Relaxed structures from a DFT study of these cases:
- pentakis(dimethylamido)tantalum adsorbed on a full inhibitor layer of (dimethylamino)trimethylsilane (bound by SiMe3(NMe2) + H* → SiC3H9* + C2H7N; 2.8 per nm²) on amorphous SiO2 with 4.1 OH per nm²
- the reaction O-H* + Ta(NMe2)5 → O-Ta(NMe2)4* + HNMe2 (Ta(NMe2)5 = pentakis(dimethylamido)tantalum) at a full inhibitor layer of (dimethylamino)trimethylsilane (bound by SiMe3(NMe2) + H* → SiC3H9* + C2H7N; 2.8 per nm²) on amorphous SiO2 with 4.1 OH per nm²
- the reaction O-[C3H9Si]* + Ta(NMe2)5 → O-Ta(NMe2)4* + [C3H9Si]NMe2 (Ta(NMe2)5 = pentakis(dimethylamido)tantalum) at a full inhibitor layer of (dimethylamino)trimethylsilane (bound by SiMe3(NMe2) + H* → SiC3H9* + C2H7N; 2.8 per nm²) on amorphous SiO2 with 4.1 OH per nm²
- pentakis(dimethylamido)tantalum adsorbed on a full inhibitor layer of (dimethylamino)trimethylsilane (bound by SiMe3(NMe2) + H* → SiC3H9* + C2H7N; 2.8 per nm²), less one molecule per cell, on amorphous SiO2 with 4.1 OH per nm²
- the reaction O-H* + Ta(NMe2)5 → O-Ta(NMe2)4* + HNMe2 (Ta(NMe2)5 = pentakis(dimethylamido)tantalum) at a full inhibitor layer of (dimethylamino)trimethylsilane (bound by SiMe3(NMe2) + H* → SiC3H9* + C2H7N; 2.8 per nm²), less one molecule per cell, on amorphous SiO2 with 4.1 OH per nm²
- the reaction O-[C3H9Si]* + Ta(NMe2)5 → O-Ta(NMe2)4* + [C3H9Si]NMe2 (Ta(NMe2)5 = pentakis(dimethylamido)tantalum) at a full inhibitor layer of (dimethylamino)trimethylsilane (bound by SiMe3(NMe2) + H* → SiC3H9* + C2H7N; 2.8 per nm²), less one molecule per cell, on amorphous SiO2 with 4.1 OH per nm²

They can include metastable forms and reference structures, such as a clean host or a free molecule. Learned potentials proposed many of the starting structures, and made any amorphous part.

A slab (C14H51N4O60Si31Ta), relaxed in r2SCAN+rVV10 with the first 34 atoms held:
161
Lattice="12.0481 0 0 -0.1842 12.0409 0 0 0 30" pbc="T T F"
H 6.495 8.504 6
H 1.397 2.37 6.221
H 5.891 4.253 6.189
H 11.44 11.547 6.235
O 0.269 11.591 6.618
O 0.771 2.226 6.933
O 8.161 3.645 7.092
H 10.633 4.226 7.212
Si 6.606 3.958 7.436
Si 6.571 8.685 7.449
Si 0.771 0.764 7.654
O 7.192 10.182 7.744
H 2.94 4.14 7.884
Si 9.444 3.98 8.027
O 5.941 2.668 8.148
O 7.549 7.546 8.092
O 5.076 8.57 8.086
O 2.237 0.405 8.21
O 6.488 5.182 8.481
O 9.145 0.083 8.704
O 11.695 0.874 8.784
O 9.067 5.368 8.81
O 3.884 10.753 8.875
O 9.703 2.679 8.951
Si 7.654 6.183 8.968
Si 7.948 10.878 9.001
Si 3.326 0.06 9.346
Si 10.2 1.178 9.301
Si 4.285 9.267 9.312
O 8.806 9.659 9.647
O 2.968 8.441 9.835
O 6.863 11.426 10.101
O 5.329 9.28 10.562
O 2.308 11.819 10.685
Si 3.01 4.306 9.326
O 3.066 5.901 9.46
O 4.48 1.153 9.661
Si 5.36 2.512 9.664
O 4.359 3.724 9.995
O 1.767 3.647 10.133
O 7.289 6.463 10.511
Si 2.868 7.023 10.573
O 6.53 2.644 10.791
O 10.345 1.104 10.903
Si 9.192 9.474 11.215
O 1.423 6.773 11.263
O 10.671 10.012 11.481
O 11.72 3.284 11.58
O 4.13 7.056 11.606
Si 1.287 3.336 11.651
O 9.014 7.956 11.715
Si 7.111 11.486 11.724
O 9.042 3.18 11.787
Si 10.449 2.353 11.942
Si 7.683 7.065 11.946
Si 4.989 8.409 11.928
O 7.946 0.874 12.023
Si 7.604 2.447 11.988
Si 1.958 0.309 12.101
O 8.163 10.342 12.1
O 1.958 1.938 12.156
O 0.275 11.845 12.312
O 6.418 7.934 12.535
O 1.724 4.573 12.639
Si 1.198 6.117 12.733
Si 11.407 10.614 12.786
O 5.923 11.326 12.828
O 4.047 9.294 12.902
O 8.029 5.895 12.989
O 2.685 11.626 13.224
O 11.735 6.136 13.318
O 0.272 9.37 13.287
O 10.715 1.803 13.425
O 7.077 2.786 13.489
O 1.96 7.191 13.704
Si 3.324 10.322 13.93
O 10.371 11.225 13.878
Si 1.148 8.482 14.316
Si 10.284 0.678 14.516
Si 8.556 5.778 14.515
Si 5.879 11.367 14.475
H 2.524 1.795 14.707
H 0.77 2.08 14.744
O 8.702 0.975 14.769
Si 7.375 1.89 14.829
O 9.73 6.877 14.767
O 9.237 4.345 14.87
Si 11.304 6.524 14.863
O 2.274 9.499 14.859
O 6.153 0.851 14.997
H 5.321 7.812 15.049
O 4.413 10.89 14.954
O 6.916 10.378 15.208
C 1.687 2.14 15.326
H 6.658 6.647 15.347
O 0.099 7.832 15.369
H 8.69 3.831 15.498
O 7.327 5.985 15.54
H 1.878 3.201 15.551
H 5.132 4.855 15.559
H 4.413 3.252 15.676
H 11.089 4.56 15.754
O 11.104 0.832 15.863
O 11.659 5.329 15.896
O 7.423 2.869 16.121
C 5.289 8.14 16.094
H 4.297 8.573 16.231
C 4.843 4.07 16.257
H 8.864 8.501 16.266
H 3.616 0.817 16.509
N 1.585 1.342 16.529
Si 6.585 9.427 16.546
H 5.344 7.264 16.745
H 4.054 4.463 16.905
C 8.2 8.702 17.106
H 1.892 10.753 17.053
C 2.88 1.274 17.183
Si 6.309 3.474 17.234
H 1.017 9.265 17.43
H 9.319 11.457 17.396
H 8.368 0.766 17.453
H 3.25 2.269 17.452
Ta 12.023 0.804 17.628
H 8.049 7.762 17.64
H 4.847 10.836 17.612
H 8.707 9.393 17.781
C 1.331 10.237 17.828
H 5.484 1.209 17.854
H 1.284 3.602 17.853
H 8.142 5.039 17.881
C 5.814 10.429 17.915
C 9.13 0.225 18.028
H 2.84 0.679 18.098
C 7.142 4.806 18.248
H 6.572 5.735 18.214
N 0.169 11.013 18.243
H 6.445 11.251 18.249
C 5.852 2.086 18.386
N 10.205 1.093 18.465
H 8.967 2.793 18.58
H 1.994 10.05 18.684
H 11.075 9.326 18.784
H 5.642 9.776 18.776
C 1.197 3.344 18.91
H 8.447 11.809 18.897
H 6.711 1.784 18.989
N 0.688 2.001 19.076
H 5.067 2.413 19.074
C 9.673 2.22 19.195
C 11.435 10.267 19.217
H 7.227 4.497 19.293
H 2.184 3.46 19.382
H 0.532 4.086 19.377
H 10.473 2.891 19.503
H 10.581 10.848 19.559
H 9.124 1.892 20.091
H 0.005 10.013 20.09
C 0.605 1.641 20.476
H 0.178 0.645 20.599
H 1.605 1.643 20.934
H -0.015 2.346 21.051
